Relaxed structures from a DFT study of the 180° domain wall on (11-20) in wurtzite Al0.833Mg0.083Ti0.083N

They can include metastable forms and reference structures, such as a clean host or a free molecule. Learned potentials proposed many of the starting structures, and made any amorphous part.

The alloy with the wall at one place (Al100Mg10N120Ti10), relaxed in r2SCAN+rVV10:
240
Lattice="9.98 0 0 0 10.8925 0 -0.0108 2.76 23.6633" pbc="T T T"
N 2.689 3.007 0.775
Mg 4.796 3.041 0.808
N 7.794 3.006 0.838
Al 9.74 3.037 0.793
N 0.269 4.802 0.819
Al 2.224 4.801 0.841
Al 9.765 8.426 0.837
N 2.851 8.471 0.805
N 0.332 10.215 0.777
Al 2.297 10.231 0.799
N 5.319 10.244 0.837
Al 7.212 10.247 0.804
Al 7.232 4.797 0.89
N 5.381 4.947 0.865
Al 4.744 8.463 0.85
N 7.807 8.466 0.891
N 2.796 0.303 2.345
Al 4.707 0.303 2.346
N 7.838 0.295 2.337
Al 2.267 2.132 2.332
N 0.379 7.466 2.252
Al 2.247 7.522 2.336
Ti 9.797 0.305 2.353
N 0.323 2.14 2.382
Al 7.197 2.141 2.389
N 2.825 5.712 2.396
Al 4.717 5.723 2.374
N 7.838 5.734 2.411
Al 9.739 5.716 2.372
N 5.311 7.541 2.383
Al 7.186 7.491 2.409
N 5.358 2.014 2.482
N 2.824 8.513 3.834
N 2.813 2.973 3.929
Al 4.725 2.997 3.928
N 5.33 4.794 3.907
Al 4.687 8.417 3.923
Al 2.265 10.272 3.925
N 5.297 10.254 3.946
N 7.827 2.999 3.957
Al 9.725 3.04 3.981
N 0.328 4.82 3.954
Al 2.242 4.801 3.961
Al 7.222 4.814 3.961
N 7.68 8.45 3.964
Mg 9.793 8.396 3.96
Ti 7.233 10.254 3.962
N 0.342 10.399 3.961
N 0.328 2.114 5.531
Al 2.234 2.116 5.515
N 5.306 2.09 5.498
Al 7.2 2.142 5.523
N 2.861 5.568 5.523
Al 4.716 5.631 5.494
N 7.803 5.697 5.517
Al 9.719 5.719 5.548
Mg 2.235 7.494 5.521
N 5.304 7.484 5.483
Al 7.255 7.489 5.549
N 2.81 11.175 5.516
Al 4.697 11.225 5.475
N 7.821 11.196 5.553
Al 9.752 11.218 5.554
N 0.224 7.474 5.653
Al 4.713 3.026 7.039
N 5.365 4.745 6.977
N 5.345 10.31 7.016
N 2.809 2.975 7.104
N 7.82 2.991 7.083
Al 9.714 3.011 7.096
N 0.303 4.782 7.099
Al 2.218 4.811 7.096
Al 7.214 4.812 7.091
Ti 4.753 8.435 7.098
Al 9.702 8.423 7.106
N 7.764 8.465 7.101
N 0.308 10.27 7.094
Al 2.21 10.277 7.084
Al 7.263 10.261 7.11
N 2.877 8.532 7.23
N 5.353 2.033 8.538
Al 7.246 2.1 8.624
N 7.828 5.75 8.638
N 0.287 2.075 8.651
Al 2.188 2.137 8.671
N 2.662 5.734 8.664
Mg 4.726 5.69 8.667
Al 9.74 5.735 8.651
Al 2.2 7.528 8.71
Al 7.251 7.542 8.68
N 0.295 7.575 8.697
N 5.361 7.695 8.697
N 2.801 11.198 8.665
Ti 4.74 11.186 8.655
N 7.79 11.163 8.675
Al 9.711 11.172 8.663
N 2.633 3.002 10.249
Mg 4.686 3.045 10.215
N 7.839 2.996 10.197
Al 9.775 3.014 10.227
N 0.249 4.826 10.243
Al 2.175 4.839 10.236
Al 7.214 4.867 10.223
N 7.821 8.461 10.239
Al 9.718 8.459 10.247
Al 7.234 10.237 10.231
N 0.315 10.282 10.213
Al 2.212 10.257 10.248
N 5.437 4.819 10.267
N 2.8 8.466 10.266
Al 4.7 8.462 10.281
N 5.319 10.296 10.275
Al 2.186 2.093 11.804
Ti 7.283 2.098 11.799
N 2.664 5.744 11.805
Al 9.722 5.742 11.811
Mg 4.707 5.779 11.792
N 7.82 5.766 11.839
N 0.299 7.545 11.805
Al 2.205 7.538 11.827
Al 7.193 7.556 11.783
N 5.353 7.708 11.827
N 7.825 11.135 11.804
N 2.811 11.187 11.78
Al 9.748 11.151 11.807
N 5.385 1.988 11.892
N 0.26 2.095 11.85
Al 4.69 11.135 11.863
N 2.823 3.046 13.349
Al 2.205 4.841 13.332
Al 7.222 4.852 13.349
N 7.799 8.492 13.343
Al 9.749 8.477 13.321
N 0.323 10.196 13.257
Ti 4.777 3.045 13.397
N 7.744 3.049 13.395
Al 9.723 3.06 13.397
N 0.273 4.833 13.385
N 2.805 8.46 13.363
Al 4.717 8.498 13.353
Al 2.215 10.256 13.351
N 5.318 10.27 13.391
Al 7.222 10.274 13.382
N 5.329 4.807 13.508
N 2.451 11.245 14.862
Al 2.86 2.082 15.029
N 9.772 2.245 15.043
Al 0.42 5.737 15.042
N 2.339 5.726 14.999
N 7.34 5.72 15.048
Al 2.907 7.516 15.005
N 9.774 7.532 15.016
N 4.881 7.555 14.989
Ti 7.849 7.552 15.01
Mg 0.379 11.215 15.015
Al 5.354 11.2 15.016
N 7.331 11.22 15.02
N 4.842 2.119 15.077
Al 7.914 2.113 15.074
Al 5.379 5.771 15.086
N 2.269 8.313 16.525
Mg 2.831 10.254 16.54
N 2.322 3.041 16.565
N 7.298 3.046 16.598
Al 0.421 3.052 16.57
Al 5.412 3.08 16.587
Al 2.903 4.848 16.58
N 4.808 4.839 16.588
Al 7.931 4.829 16.616
N 9.814 4.857 16.601
Al 0.43 8.449 16.614
Al 5.376 8.435 16.575
N 7.314 8.482 16.612
N 4.931 10.258 16.571
Al 7.93 10.291 16.552
N 9.78 10.211 16.707
N 4.781 7.495 18.029
N 9.804 2.137 18.149
N 4.804 2.199 18.149
Al 2.896 7.544 18.108
Al 0.448 11.218 18.14
Ti 5.322 11.228 18.137
N 7.309 11.246 18.117
Al 2.867 2.157 18.157
Al 7.92 2.183 18.157
Al 0.436 5.737 18.175
N 2.322 5.713 18.159
N 7.306 5.744 18.15
Al 5.382 5.755 18.154
Al 7.931 7.525 18.16
N 9.806 7.523 18.162
N 2.313 11.292 18.231
N 2.308 8.54 19.594
Al 0.434 3.047 19.71
N 2.328 3.033 19.723
N 7.304 3.038 19.72
Al 5.393 3.077 19.749
Al 2.911 4.847 19.743
N 9.789 4.83 19.718
N 4.827 4.857 19.711
Al 7.899 4.852 19.724
Al 0.448 8.44 19.71
Mg 5.328 8.423 19.729
N 7.448 8.47 19.723
Al 2.858 10.306 19.708
Ti 7.902 10.278 19.703
N 4.793 10.41 19.733
N 9.817 10.309 19.75
N 2.266 5.621 21.286
Al 0.43 5.726 21.301
Al 5.403 5.75 21.319
N 7.334 5.726 21.292
Al 7.927 7.51 21.303
Mg 2.901 7.551 21.322
N 9.831 7.552 21.299
Al 0.448 11.236 21.303
N 2.33 11.21 21.319
Al 5.352 11.241 21.304
N 7.289 11.264 21.27
Al 2.911 13.027 21.288
N 4.813 13.015 21.284
N 9.81 13.02 21.279
Al 7.923 13.082 21.285
N 4.925 7.504 21.423
N 2.335 3.019 22.839
Al 5.378 3.046 22.825
N 7.32 3.023 22.84
Al 0.442 3.075 22.799
Al 2.922 4.827 22.824
N 4.81 4.75 22.75
N 9.777 4.813 22.847
Al 0.42 8.49 22.848
N 9.745 10.3 22.806
Al 7.868 4.823 22.851
Al 5.376 8.472 22.866
N 7.399 8.461 22.86
Al 2.932 10.277 22.851
N 4.914 10.309 22.853
Ti 7.814 10.277 22.872
N 2.281 8.591 22.956
